Relaxed structures: amorphous SiO2/HfO2 with an oxide layer of 50% Li and 50% Tm

Each slab has the added oxide between SiO2 below and HfO2 above. Learned potentials melted, quenched and relaxed it. DFT then relaxed only its middle, for up to 12 steps.

A slab (Hf24Li4O104Si24Tm4), relaxed in r2SCAN:
160
Lattice="10.5 0 0 0 10.5 0 0 0 28" pbc="T T F"
O 4.267 8.167 5.199
O 4.216 2.88 5.327
O 5.078 5.465 5.253
O 3.462 0.288 5.442
O 9.48 2.924 5.639
O 1.594 2.156 5.721
O 6.843 3.628 5.692
O 1.657 8.867 5.838
Si 5.203 6.975 5.878
Si 3.259 9.254 5.949
Si 3.172 1.799 5.998
Si 5.261 3.991 5.952
O 6.788 7.422 5.981
O 10.28 0.239 6.074
O 8.656 5.58 6.162
O 9.494 8.159 6.21
Si 0.085 1.847 6.271
Si 8.335 3.964 6.266
Si 8.275 7.118 6.642
Si 0.212 9.227 6.562
O 4.516 6.729 7.318
O 3.715 9.208 7.52
O 3.427 1.845 7.609
O 4.916 3.97 7.565
O 8.313 3.641 7.847
O 0.013 2.103 7.872
O 0.502 9.185 8.18
O 8.092 7.309 8.263
Si 3.869 7.798 8.318
Si 4.4 2.756 8.538
Si 9.313 2.744 8.74
O 2.362 7.375 8.745
O 5.733 1.923 8.933
O 10.292 6.864 9.107
Si 0.936 7.973 9.177
O 8.34 1.733 9.571
O 4.801 8.101 9.613
O 10.144 3.719 9.713
O 3.561 3.248 9.827
Si 8.726 7.151 9.814
O 6.688 10.267 9.93
Si 6.806 1.399 10.005
Si 6.036 8.91 10.414
O 7.041 7.633 10.53
O 8.734 5.735 10.727
O 1.492 8.276 10.736
O 9.4 8.29 10.845
Si 10.034 4.761 10.903
O 3.386 0.864 11.04
Si 3.118 2.39 11.185
O 0.884 5.626 11.152
O 6.465 1.978 11.491
O 6.119 4.618 11.494
Tm 5.287 6.467 11.507
Li 2.86 9.753 11.454
O 1.606 2.75 11.695
Si 1.701 6.905 11.681
O 5.21 9.103 11.811
O 3.206 6.502 11.964
O 4.121 3.147 12.328
Si 5.788 3.258 12.258
O 9.804 3.908 12.297
Si 9.851 8.345 12.403
O 10.188 9.9 12.604
Si 0.602 3.076 12.948
Li 8.529 5.612 13.015
O 0.858 7.541 12.985
O 8.806 7.567 13.305
O 5.645 7.237 13.44
Si 5.141 8.815 13.455
O 0.162 1.697 13.717
O 6.168 3.417 13.82
O 1.329 4.067 13.95
O 3.613 8.987 13.936
Si 10.45 0.105 14.05
Tm 3.327 4.32 14.254
O 6.217 9.572 14.36
O 7.596 5.515 14.629
O 1.3 9.962 14.694
Tm 7.338 7.699 14.855
Hf 2.084 8.005 14.918
O 3.266 6.356 15.028
O 9.191 10.173 14.971
O 3.655 2.527 15.108
Si 7.077 4.051 15.084
Li 7.439 0.968 15.224
Li 2.262 1.191 15.24
O 8.191 2.898 15.346
O 5.907 4.243 16.282
O 0.594 7.72 16.4
O 5.761 7.833 16.566
O 5.724 1.09 16.68
O 0.325 1.15 16.732
O 3.098 8.152 16.732
O 0.394 4.545 16.779
O 8.475 7.964 16.751
O 3.075 0.904 16.925
O 3.318 4.515 16.894
O 8.351 0.971 17.014
Hf 4.339 2.606 16.964
Hf 4.292 6.35 16.968
Tm 4.553 9.79 16.959
Hf 9.6 9.891 17.013
Hf 9.55 2.822 17.066
O 8.438 4.685 17.067
Hf 9.779 6.23 17.258
Hf 1.783 4.453 18.319
Hf 7.048 7.972 18.329
Hf 1.7 1.033 18.351
Hf 6.924 1.036 18.384
Hf 6.96 4.474 18.386
O 5.844 6.149 18.385
Hf 1.823 8.073 18.376
O 0.615 9.701 18.358
O 5.825 2.817 18.545
O 5.95 9.703 18.521
O 0.594 2.804 18.582
O 3.108 2.733 18.748
O 0.662 6.298 18.665
O 3.19 6.386 18.69
O 8.383 2.769 18.783
O 8.429 6.391 18.849
O 8.45 9.649 18.763
O 3.14 9.683 18.837
O 2.004 1.013 20.459
O 7.253 1.01 20.46
O 2.004 4.511 20.461
O 7.251 4.512 20.461
O 2.003 8.012 20.458
O 7.254 8.008 20.458
O 4.531 1.013 20.66
O 9.783 1.009 20.659
O 4.531 4.515 20.659
O 9.781 4.507 20.66
O 4.532 8.013 20.657
O 9.782 8.01 20.657
Hf 3.421 2.763 20.944
Hf 8.67 2.758 20.945
Hf 3.42 6.264 20.944
Hf 8.671 6.259 20.944
Hf 3.421 9.761 20.944
Hf 8.672 9.761 20.944
Hf 0.759 1.008 22.047
Hf 6.006 1.011 22.046
Hf 0.757 4.507 22.047
Hf 6.006 4.512 22.047
Hf 0.756 8.008 22.045
Hf 6.009 8.011 22.046
O 2.055 2.76 22.417
O 7.301 2.76 22.416
O 2.055 6.262 22.418
O 7.305 6.263 22.418
O 2.055 9.76 22.417
O 7.304 9.763 22.416
O 4.861 2.764 22.472
O 10.114 2.757 22.471
O 4.864 6.265 22.471
O 10.114 6.258 22.469
O 4.863 9.761 22.471
O 10.114 9.758 22.471

A slab (Hf24Li4O104Si24Tm4), relaxed in r2SCAN:
160
Lattice="10.5 0 0 0 10.5 0 0 0 28" pbc="T T F"
O 6.141 0.869 5.107
O 4.824 8.987 5.228
O 6.362 3.542 5.334
O 5.346 5.989 5.286
O 8.602 1.873 5.394
O 3.577 0.885 5.728
Si 7.016 2.098 5.734
Si 4.957 0.007 5.835
O 0.947 1.643 5.868
O 10.083 3.88 5.857
O 9.335 6.486 5.918
Si 5.143 7.518 5.895
O 1.465 5.712 5.962
Si 9.977 2.309 6.203
Si 5.979 4.816 6.264
Si 10.425 5.354 6.414
O 6.708 7.78 6.376
Si 2.174 0.802 6.548
O 1.809 9.721 6.52
Si 7.979 6.825 6.794
O 3.753 7.246 6.758
O 7.331 5.355 6.983
Si 2.366 6.455 7.113
O 6.782 2.084 7.347
O 5.356 10.391 7.433
O 5.014 4.557 7.544
O 9.706 1.882 7.75
O 1.222 7.476 7.658
Si 1.21 9.049 7.867
O 10.347 5.186 8.029
O 2.41 1.189 8.144
O 8.545 7.534 8.113
O 10.334 9.829 8.143
Si 6.513 0.741 8.204
O 2.702 5.34 8.239
O 7.905 10.429 8.223
Si 9.359 0.531 8.584
Si 4.13 4.897 8.861
O 2.101 9.4 9.242
Si 2.343 0.503 9.609
Si 0.111 4.938 9.635
O 4.521 6.293 9.605
O 6.129 1.09 9.737
Si 8.517 7.092 9.716
O 4.171 3.686 9.876
O 10.412 3.39 9.975
O 7.058 6.448 9.964
O 9.296 0.974 10.103
O 9.449 5.876 10.22
O 3.712 0.602 10.407
O 1.436 5.433 10.483
O 1.276 1.216 10.566
Si 5.672 6.49 10.728
Si 10.336 2.003 10.815
O 8.879 8.256 10.772
Si 5.13 1.054 11.011
Li 3.223 7.955 10.963
O 5.452 8.015 11.234
Si 4.493 3.887 11.472
O 5.501 5.172 11.699
O 5.145 2.465 11.84
Si 2.053 5.432 12.006
O 3.079 4.134 12.187
O 5.408 10.468 12.157
O 9.95 2.128 12.319
O 2.931 6.725 12.329
Si 9.054 8.546 12.406
Si 5.929 8.985 12.517
O 7.539 9.139 12.729
O 10.365 9.404 12.669
O 0.836 5.188 13.066
Li 9.489 5.591 13.575
O 9.026 7.378 13.569
Tm 0.417 0.789 13.675
O 5.35 8.18 13.755
O 1.263 2.829 14.193
Si 1.063 4.388 14.547
Li 0.43 8.111 14.5
O 2.352 0.352 14.632
Tm 3.872 6.795 14.577
Li 7.857 0.815 14.995
Tm 7.287 8.002 14.976
O 2.34 8.096 14.986
O 9.57 0.192 15.099
O 2.508 4.989 15.104
O 6.017 6.129 15.143
O 6.46 10.123 15.124
O 10.122 4.772 15.231
Tm 2.793 2.169 15.538
Hf 2.418 9.579 16.255
O 0.485 8.746 16.608
O 4.415 9.037 16.668
O 4.357 1.218 16.811
O 1.573 3.374 16.797
O 7.972 6.534 16.788
O 7.96 9.051 16.817
O 1.141 0.821 16.944
O 7.874 1.141 16.945
O 4.13 6.456 16.89
Hf 6.048 5.383 16.966
Hf 6.009 10.399 16.968
Hf 9.684 10.311 17.069
O 4.575 3.925 17.183
Hf 9.485 5.154 17.192
O 0.85 6.05 17.233
O 7.518 4.02 17.367
Hf 2.661 5.044 17.448
O 9.826 3.55 18.32
O 2.483 8.848 18.294
Hf 1.042 2.278 18.438
Hf 8.048 2.39 18.45
Hf 0.79 7.709 18.44
Hf 4.296 7.872 18.409
Hf 4.253 2.365 18.535
Hf 7.884 7.847 18.468
O 6.093 8.992 18.578
O 9.628 8.915 18.738
O 6.103 6.395 18.778
O 9.7 1.113 18.853
O 6.133 1.491 18.88
O 2.657 3.688 18.945
O 9.488 6.359 18.916
O 2.716 1.15 19.004
O 2.681 6.436 18.995
O 0.893 2.335 20.599
O 4.386 2.337 20.597
O 7.894 2.334 20.596
O 0.892 7.584 20.594
O 4.386 7.586 20.594
O 7.894 7.585 20.591
O 0.897 5.056 20.79
O 4.394 5.06 20.788
O 7.896 5.058 20.783
O 0.896 10.308 20.788
O 4.394 10.312 20.788
O 7.896 10.309 20.789
Hf 2.644 0.929 21.081
Hf 6.146 0.926 21.08
Hf 9.646 0.926 21.081
Hf 2.644 6.178 21.08
Hf 6.147 6.176 21.075
Hf 9.647 6.175 21.076
Hf 0.896 3.591 22.183
Hf 4.394 3.594 22.18
Hf 7.897 3.592 22.176
Hf 0.895 8.839 22.178
Hf 4.394 8.843 22.178
Hf 7.896 8.839 22.176
O 6.144 2.302 22.548
O 9.644 7.548 22.546
O 2.642 7.551 22.549
O 6.145 7.55 22.543
O 2.644 2.301 22.553
O 9.646 2.299 22.551
O 2.647 4.744 22.61
O 6.148 4.742 22.603
O 9.644 4.742 22.605
O 2.646 9.992 22.607
O 6.145 9.991 22.606
O 9.646 9.989 22.608

A slab (Hf24Li4O104Si24Tm4), relaxed in r2SCAN:
160
Lattice="10.5 0 0 0 10.5 0 0 0 28" pbc="T T F"
O 1.266 4.502 5.129
O 0.423 7.21 5.238
O 9.204 5.132 5.306
O 2.024 1.841 5.455
O 6.231 4.824 5.494
O 1.295 9.807 5.522
O 7.524 7.031 5.563
O 6.347 9.361 5.644
Si 0.225 5.643 5.694
O 9.134 9.117 5.677
O 3.734 3.728 5.838
Si 7.704 5.474 5.901
Si 2.143 3.384 5.958
Si 0.193 8.676 5.963
O 3.873 10.435 6.046
Si 7.675 8.526 6.124
Si 2.305 0.413 6.188
Si 4.957 4.532 6.523
Si 5.14 9.681 6.719
O 4.251 5.845 7.161
O 0.579 5.734 7.288
O 7.866 5.01 7.449
O 1.551 3.405 7.5
O 4.654 8.32 7.459
O 0.396 8.59 7.554
O 5.615 3.677 7.739
O 7.579 8.41 7.75
O 2.048 0.667 7.772
O 5.914 10.472 7.921
O 7.849 2.363 8.189
Si 4.088 7.032 8.248
Si 7.139 3.821 8.269
Si 1.022 4.642 8.412
O 2.556 7.418 8.599
Si 7.001 9.549 8.744
O 10.351 1.394 8.752
Si 1.189 8.236 8.902
O 8.326 10.458 9.071
Si 1.287 0.778 9.168
Si 8.812 1.49 9.181
O 10.107 4.685 9.249
O 5.223 6.588 9.367
O 2.181 4.583 9.573
O 1.31 9.692 9.688
O 6.89 4.388 9.767
O 8.091 6.588 9.849
O 0.148 7.274 9.761
Si 9.61 6.02 10.08
O 1.933 1.883 10.178
Si 6.54 5.941 10.158
O 6.561 9.109 10.223
Li 8.455 8.636 10.511
O 8.758 2.083 10.683
Si 2.412 3.38 10.703
Li 5.765 0.1 11.227
O 3.865 3.269 11.321
O 9.769 5.494 11.608
O 6.239 6.06 11.711
O 1.414 3.891 11.935
Si 8.316 1.448 12.11
O 9.079 10.481 12.111
O 6.73 1.494 12.235
O 8.663 7.963 12.225
Si 0.616 5.235 12.448
O 1.414 6.663 12.368
O 4.419 0.384 12.548
O 2.557 9.038 12.545
Tm 4.857 2.488 12.973
Tm 6.687 7.589 12.963
Si 9.185 9.193 13.1
Si 1.589 7.981 13.279
O 9.02 2.176 13.379
Si 3.79 9.711 13.387
O 4.798 8.424 13.728
O 0.22 8.886 13.661
Li 1.39 3.065 13.859
O 0.406 4.852 13.989
O 8.082 9.341 14.284
O 5.312 4.1 14.385
O 3.13 2.399 14.573
O 8.28 4.372 14.568
O 2.169 7.593 14.744
Si 8.605 2.788 14.81
O 3.361 10.08 14.923
O 6.945 6.828 14.957
O 7.26 2.171 15.554
Li 3.659 4.041 15.553
Hf 6.529 4.913 15.598
Hf 9.969 5.428 15.697
Hf 4.166 7.977 15.727
O 9.883 2.661 15.784
O 9.646 7.378 15.758
Hf 7.777 8.377 16.089
Hf 3.018 1.308 16.208
Tm 0.835 8.839 16.156
O 4.846 6.122 16.445
O 5.77 8.981 16.442
O 1.188 0.522 16.551
O 1.067 5.208 16.788
O 8.414 5.079 16.948
O 9.142 9.944 16.908
O 2.821 8.564 17.022
O 4.819 0.885 17.109
O 2.761 2.996 17.31
O 5.807 3.885 17.341
Hf 6.475 2.012 17.402
Hf 10.071 1.386 17.491
O 7.723 8.014 18.044
O 8.271 2.398 18.141
O 0.457 8.224 18.256
Hf 1.67 4.273 18.427
Hf 5.223 9.677 18.449
O 0.149 2.983 18.529
Hf 5.19 5.789 18.466
O 4.727 7.712 18.638
Hf 8.83 4.298 18.739
Hf 9.247 9.018 18.782
O 6.76 0.349 18.962
O 3.297 5.5 19.104
Tm 2.455 8.197 19.079
O 10.239 0.275 19.178
O 7.034 5.383 19.216
O 10.443 5.416 19.212
O 3.465 10.192 19.182
O 1.729 4.135 20.81
O 5.232 4.126 20.813
O 8.729 4.13 20.81
O 1.724 9.381 20.809
O 5.23 9.377 20.815
O 8.72 9.38 20.813
O 1.729 1.405 21.011
O 5.229 1.402 21.018
O 8.727 1.405 21.014
O 1.727 6.657 20.995
O 5.226 6.651 21.003
O 8.724 6.654 20.999
Hf 3.477 0.291 21.305
Hf 6.978 0.288 21.306
Hf 10.476 0.291 21.299
Hf 3.475 5.538 21.293
Hf 6.976 5.535 21.293
Hf 10.476 5.54 21.288
Hf 1.729 2.877 22.395
Hf 5.231 2.873 22.4
Hf 8.731 2.876 22.398
Hf 1.725 8.121 22.389
Hf 5.227 8.118 22.393
Hf 8.725 8.119 22.392
O 3.478 1.724 22.832
O 6.98 1.722 22.834
O 10.48 1.725 22.826
O 3.476 4.164 22.765
O 6.981 4.163 22.768
O 10.478 4.165 22.761
O 3.473 6.969 22.819
O 6.976 6.967 22.82
O 10.477 6.969 22.815
O 3.472 9.409 22.767
O 6.975 9.407 22.773
O 10.472 9.41 22.764

A slab (Hf24Li4O104Si24Tm4), relaxed in r2SCAN:
160
Lattice="10.5 0 0 0 10.5 0 0 0 28" pbc="T T F"
O 4.432 2.27 5.275
O 1.666 3.479 5.392
O 6.175 0.134 5.56
O 9.395 3.806 5.619
O 7.003 2.709 5.693
O 8.606 9.774 5.944
Si 5.783 1.675 6.002
Si 3.135 2.977 6.008
O 7.207 5.324 6.235
O 6.801 7.912 6.217
Si 0.353 3.848 6.343
Si 7.929 3.869 6.345
O 0.163 8.031 6.267
Si 7.053 9.508 6.386
O 0.58 0.2 6.5
O 3.737 4.37 6.573
O 2.503 6.864 6.72
Si 10.016 9.482 6.683
O 2.725 1.775 7.013
O 0.433 5.36 6.96
Si 6.63 6.561 7.122
Si 0.928 6.899 7.173
Si 3.577 5.791 7.319
O 5.041 6.431 7.41
Si 1.262 1.297 7.503
O 0.365 2.667 7.49
O 5.627 1.62 7.636
O 8.175 3.65 7.932
O 6.676 9.743 7.959
O 9.646 9.429 8.251
O 7.392 6.573 8.566
Si 6.426 0.661 8.694
O 0.65 7.372 8.728
O 2.892 5.455 8.75
O 1.536 0.612 8.932
O 7.923 1.244 8.957
Si 8.179 2.83 9.298
Si 10.238 8.489 9.452
O 3.152 9.069 9.482
O 4.904 4.762 9.84
Si 8.247 6.374 9.943
O 5.582 0.438 10.028
O 9.646 2.707 9.969
Si 2.139 10.105 10.008
Si 3.126 4.587 10.135
O 9.405 5.24 10.106
O 1.387 4.322 10.257
O 8.998 7.798 10.25
O 7.092 3.39 10.382
Li 3.062 7.519 10.437
O 3.377 2.969 10.498
O 0.654 9.335 10.549
Si 10.398 4.028 10.636
Li 9.033 0.769 10.853
Si 6.096 4.611 10.866
O 7.123 5.928 11.046
O 2.424 0.617 11.343
O 3.172 5.657 11.435
Si 5.868 0.448 11.621
Si 3.317 1.975 11.735
O 7.427 0.624 11.899
O 2.965 8.616 12.14
O 4.8 1.52 12.218
O 10.248 3.56 12.206
O 5.393 4.539 12.364
O 5.526 9.562 12.414
O 10.064 0.746 12.539
O 5.102 7.093 12.59
Si 4.241 5.687 12.668
Si 4.368 8.529 12.885
O 2.655 2.706 13.047
Tm 1.293 9.721 12.959
Si 9.929 2.251 13.128
Li 7.114 6.83 13.081
O 8.448 8.165 13.649
O 8.488 2.501 13.816
Tm 8.029 10.246 13.806
O 3.493 5.732 14.08
O 1.226 7.97 14.156
O 2.455 0.49 14.318
Si 2.048 2.066 14.427
O 0.443 2.33 14.426
O 9.825 5.652 14.381
O 4.076 8.67 14.482
O 7.003 5.429 14.704
Hf 8.582 4.283 14.839
Hf 9.876 7.558 14.947
O 6.382 0.166 15.156
O 9.798 9.857 15.156
Li 3.504 4.35 15.389
Hf 2.713 7.206 15.448
Tm 4.197 10.444 15.733
O 2.557 2.724 15.805
O 2.749 5.531 16.506
O 5.099 7.038 16.473
O 0.913 7.152 16.528
O 8.537 1.812 16.645
Hf 6.839 6.01 16.627
O 8.506 7.327 16.552
O 5.014 1.877 16.805
O 8.411 4.579 16.761
Hf 9.84 0.291 16.902
O 1.403 0.548 16.858
O 3.112 8.854 16.988
Hf 6.752 0.741 17.057
O 5.408 9.774 17.561
O 8.152 9.852 17.59
O 5.955 4.569 17.654
Hf 1.761 2.492 17.761
O 0.455 4.026 17.793
Hf 1.494 5.78 18
Hf 4.869 7.964 18.149
O 0.009 9.287 18.231
Tm 8.863 3.235 18.342
Hf 1.923 9.822 18.32
Hf 5.009 3.097 18.375
Hf 8.799 8.071 18.365
O 3.121 3.722 18.477
O 6.816 7.18 18.616
O 3.026 1.05 18.735
O 10.373 1.626 18.653
O 6.815 1.98 18.767
O 10.205 6.658 18.798
O 3.173 6.949 18.79
O 1.529 5.152 20.363
O 5.028 5.154 20.36
O 8.538 5.153 20.362
O 1.53 10.402 20.361
O 5.031 10.406 20.361
O 8.538 10.401 20.362
O 1.53 2.43 20.558
O 5.026 2.433 20.554
O 8.527 2.43 20.559
O 1.526 7.68 20.561
O 5.026 7.681 20.558
O 8.524 7.679 20.56
Hf 3.277 1.318 20.845
Hf 6.776 1.32 20.846
Hf 10.278 1.317 20.845
Hf 3.275 6.569 20.847
Hf 6.774 6.569 20.848
Hf 10.275 6.567 20.848
Hf 1.529 3.903 21.947
Hf 5.027 3.904 21.945
Hf 8.53 3.903 21.946
Hf 1.527 9.154 21.947
Hf 5.027 9.155 21.947
Hf 8.527 9.153 21.947
O 3.277 5.199 22.319
O 6.778 5.198 22.317
O 10.28 5.198 22.322
O 3.277 10.449 22.318
O 6.779 10.449 22.316
O 10.279 10.447 22.319
O 3.279 2.758 22.371
O 6.775 2.759 22.371
O 10.279 2.757 22.369
O 3.277 8.009 22.372
O 6.773 8.007 22.374
O 10.274 8.007 22.372

A slab (Hf24Li4O104Si24Tm4), relaxed in r2SCAN:
160
Lattice="10.5 0 0 0 10.5 0 0 0 28" pbc="T T F"
O 7.487 4.775 5.038
O 4.785 4.361 5.148
O 6.222 2.207 5.311
O 2.153 3.563 5.508
O 9.976 4.324 5.472
O 9.567 6.902 5.504
Si 6.265 3.812 5.597
O 1.538 8.068 5.724
O 0.274 1.742 5.797
Si 8.825 5.439 5.801
O 9.984 9.557 5.893
O 6.051 10.086 5.871
O 8.296 1.01 5.964
Si 0.625 3.317 6.042
Si 3.409 4.463 6.031
O 2.889 5.972 6.052
O 4.306 8.141 6.127
Si 10.488 8.053 6.242
Si 6.728 1.001 6.294
Si 9.77 0.587 6.385
Si 2.859 7.511 6.492
Si 5.507 8.925 6.874
O 6.395 3.799 7.217
O 8.242 5.737 7.288
O 6.797 7.999 7.312
O 0.604 3.731 7.596
O 3.838 4.085 7.565
O 6.477 1.127 7.922
O 0.049 7.833 7.893
O 9.853 0.628 7.992
Si 7.15 6.618 8.105
O 2.609 7.785 8.076
Si 5.287 4.387 8.227
O 4.895 9.647 8.192
O 5.663 5.964 8.293
Si 1.258 8.306 8.851
O 8.831 3.274 8.974
Si 5.693 0.271 9.076
Si 10.485 3.475 9.087
O 1.291 9.951 9.099
Si 0.077 0.557 9.396
O 7.868 6.893 9.499
O 5.978 3.701 9.614
O 0.628 2.059 9.698
O 4.587 0.993 9.941
Li 3.171 10.299 9.92
Si 7.591 3.385 10.049
O 0.357 4.739 9.996
O 6.9 10.105 9.974
O 0.911 7.709 10.325
O 9.485 0.142 10.522
Tm 9.429 6.2 10.644
O 7.465 1.963 10.853
Li 2.143 5.419 10.942
Si 7.915 0.382 10.96
Li 5.098 2.276 11.12
O 8.111 4.468 11.117
O 3.209 7.109 11.311
Si 2.04 8.097 11.648
O 2.34 9.697 11.565
Li 4.265 5.936 12.303
O 2.845 4.569 12.355
O 7.737 10.459 12.496
O 4.535 1.808 12.845
O 6.151 5.79 12.806
O 9.427 6.223 12.795
O 1.121 7.659 12.902
Tm 2.747 0.711 13.057
Tm 7.873 4.531 13.289
O 9.381 8.758 13.557
Si 10.225 7.366 13.672
O 6.792 8.257 13.658
Si 7.916 9.406 13.735
Si 2.651 4.044 13.823
O 1.827 2.547 13.899
Si 6.269 6.77 14.069
O 6.591 2.862 14.219
Si 5.003 2.484 14.258
O 2.712 9.718 14.4
O 9.225 3.385 14.494
O 4.114 3.825 14.528
O 1.645 4.832 14.867
O 7.505 5.985 14.934
O 4.907 6.841 14.885
O 7.768 10.211 15.132
O 10.462 7.008 15.211
O 4.63 1.427 15.425
Hf 0.46 3.192 15.409
Tm 7.963 1.932 15.654
O 10.142 1.366 15.783
Si 3.05 9.149 15.82
O 2.624 7.618 16.148
O 4.582 9.213 16.403
Hf 1.037 6.272 16.718
O 10.225 4.568 16.825
Hf 7.795 5.765 16.921
Hf 4.575 6.771 16.886
O 6.716 7.562 16.995
O 2.348 10.12 17.007
O 9.643 9.581 17.149
O 7.744 3.49 17.188
O 2.838 5.302 17.244
Hf 7.554 9.394 17.154
Hf 4.66 0.676 17.316
O 6.629 0.68 17.312
O 1.644 2.485 17.263
O 5.843 5.207 17.274
Hf 0.482 0.717 17.474
O 9.233 6.843 17.793
O 4.492 2.532 18.115
O 1.162 7.52 18.345
O 9.71 1.829 18.495
Hf 2.727 3.811 18.541
O 4.115 7.497 18.635
Hf 9.59 3.731 18.673
Hf 6.035 3.769 18.668
Hf 9.858 8.45 18.838
Hf 2.759 8.822 18.81
O 8.009 9.419 19.066
O 4.148 10.304 19.102
O 0.908 4.561 19.189
O 7.88 4.791 19.207
O 0.849 9.994 19.204
O 4.404 4.731 19.299
O 2.644 3.549 20.855
O 6.146 3.546 20.853
O 9.641 3.548 20.852
O 2.648 8.799 20.859
O 6.142 8.797 20.853
O 9.643 8.797 20.855
O 9.643 0.824 21.049
O 2.645 6.077 21.049
O 6.144 6.075 21.047
O 9.645 6.076 21.05
O 2.644 0.827 21.051
O 6.142 0.826 21.052
Hf 0.893 4.964 21.337
Hf 4.394 4.963 21.335
Hf 7.893 4.963 21.336
Hf 0.894 10.214 21.34
Hf 4.393 10.212 21.341
Hf 7.892 10.213 21.337
Hf 2.644 2.3 22.439
Hf 6.143 2.3 22.44
Hf 9.643 2.301 22.437
Hf 2.646 7.548 22.441
Hf 6.144 7.549 22.437
Hf 9.644 7.549 22.44
O 0.891 3.596 22.811
O 4.395 3.595 22.811
O 7.894 3.597 22.814
O 0.893 8.845 22.815
O 4.397 8.844 22.817
O 7.891 8.846 22.812
O 0.893 1.155 22.864
O 4.392 1.153 22.866
O 7.894 1.154 22.862
O 0.895 6.404 22.864
O 4.395 6.402 22.862
O 7.894 6.404 22.861

A slab (Hf24Li4O104Si24Tm4), relaxed in r2SCAN:
160
Lattice="10.5 0 0 0 10.5 0 0 0 28" pbc="T T F"
O 8.751 1.072 5.165
O 0.899 1.515 5.282
O 9.747 3.645 5.372
O 7.981 8.925 5.442
O 6.188 0.344 5.643
O 9.071 6.394 5.649
O 3.649 1.097 5.697
Si 9.928 2.061 5.753
Si 7.746 10.481 5.882
O 7.373 4.471 6.021
Si 8.949 4.845 6.154
Si 2.13 1.106 6.28
Si 8.864 7.868 6.324
O 10.311 8.581 6.403
Si 5.07 1.144 6.495
O 5.533 2.681 6.661
O 1.906 10.106 6.857
Si 6.373 3.944 7.172
O 9.815 1.931 7.381
O 2.064 2.247 7.413
O 8.029 0.079 7.488
O 5.334 5.141 7.513
Si 0.784 9.171 7.54
O 9.45 4.824 7.711
O 8.181 7.773 7.809
O 4.922 0.519 7.995
O 1.421 7.861 8.226
Si 9.256 0.728 8.32
O 7.304 3.575 8.465
O 10.433 10.126 8.552
O 3.167 4.187 8.662
Si 4.35 5.271 8.781
Si 2.384 2.801 8.877
O 3.718 6.763 8.861
Si 8.497 4.596 9.004
Si 8.099 7.474 9.388
Si 2.477 7.644 9.411
Si 4.665 1.014 9.508
O 7.702 5.893 9.511
O 8.52 1.326 9.604
O 3.178 1.61 9.636
O 1.16 3.038 9.889
O 9.651 7.564 9.858
O 2.846 9.134 9.922
O 5.603 2.22 9.958
O 9.455 4.186 10.245
O 5.188 4.785 10.153
O 7.085 8.371 10.192
O 1.63 6.971 10.639
O 4.905 10.385 10.666
Si 0.067 3.312 11.013
Si 5.769 3.478 10.954
Si 8.244 1.723 11.132
Si 0.176 7.703 11.072
Si 3.584 9.581 11.295
O 7.373 3.139 11.354
O 9.795 2.007 11.623
O 0.273 9.171 11.65
O 4.276 8.245 11.922
O 7.782 0.473 12.012
Tm 6.532 9.174 12.031
O 10.28 6.605 12.224
O 2.867 0.035 12.347
Li 1.587 5.774 12.345
O 5.053 3.472 12.408
O 0.667 3.964 12.392
O 8.251 8.227 12.835
Li 8.055 4.149 13.156
Tm 9.639 10.077 13.195
Si 9.258 7.098 13.414
O 2.807 6.082 13.713
Hf 4.128 7.586 13.863
Si 5.374 3.006 13.962
Si 0.586 3.367 13.972
O 8.68 5.757 14.044
O 5.835 6.42 13.953
O 5.41 9.3 14.009
O 4.71 1.56 14.209
O 1.963 2.562 14.209
O 9.681 2.626 14.243
O 6.968 2.983 14.207
Hf 2.668 0.643 14.268
O 10.217 8.126 14.291
O 0.787 0.015 14.604
O 2.836 8.924 14.665
O 8 10.373 14.788
O 4.796 4.208 15.005
O 0.635 4.604 15.032
Si 5.575 5.686 15.358
Hf 8.234 1.886 15.517
Hf 2.558 5.172 15.565
Hf 1.119 8.678 15.654
Hf 5.369 10.389 15.654
O 4.296 6.565 15.919
Tm 9.087 5.15 16.109
O 3.489 0.471 16.182
O 1.751 6.867 16.322
O 6.443 1.376 16.537
O 6.757 5.655 16.471
O 9.23 7.447 16.502
Hf 8.26 9.229 16.554
O 9.244 0.607 16.791
O 6.357 9.085 16.769
O 8.274 3.288 16.897
O 3.021 4.821 17.441
O 0.74 9.337 17.5
O 10.208 5.359 17.813
O 3.49 8.732 17.781
Hf 3.084 6.893 18.055
Tm 3.106 0.15 18.42
Hf 6.613 2.09 18.409
Hf 10.033 7.244 18.39
O 5.825 3.861 18.505
O 8.873 9.098 18.507
Hf 10.047 0.262 18.593
Hf 6.519 5.666 18.575
O 1.291 1.208 19.036
O 4.874 1.316 19.009
Li 3.703 3.959 19.003
O 4.879 6.571 19.034
O 8.418 1.506 19.132
O 8.247 6.522 19.111
O 1.412 6.993 19.137
Li 10.202 4.136 19.194
O 3.114 0.014 20.731
O 6.618 0.012 20.732
O 10.113 0.018 20.733
O 3.112 5.261 20.736
O 6.613 5.263 20.734
O 10.12 5.269 20.739
O 3.115 2.539 20.928
O 6.617 2.539 20.927
O 10.115 2.546 20.925
O 3.115 7.788 20.93
O 6.617 7.789 20.928
O 10.117 7.795 20.927
Hf 1.363 1.428 21.214
Hf 4.865 1.426 21.215
Hf 8.367 1.427 21.217
Hf 1.365 6.676 21.222
Hf 4.865 6.675 21.219
Hf 8.367 6.678 21.218
Hf 3.114 4.011 22.319
Hf 6.616 4.01 22.317
Hf 10.116 4.012 22.319
Hf 3.116 9.262 22.316
Hf 6.617 9.262 22.317
Hf 10.116 9.264 22.318
O 1.364 0.057 22.686
O 4.865 0.054 22.688
O 8.364 0.055 22.692
O 1.363 2.863 22.743
O 4.866 2.862 22.742
O 8.367 2.863 22.745
O 1.366 5.306 22.698
O 4.864 5.304 22.692
O 8.363 5.304 22.689
O 1.366 8.116 22.746
O 4.866 8.114 22.742
O 8.367 8.113 22.745
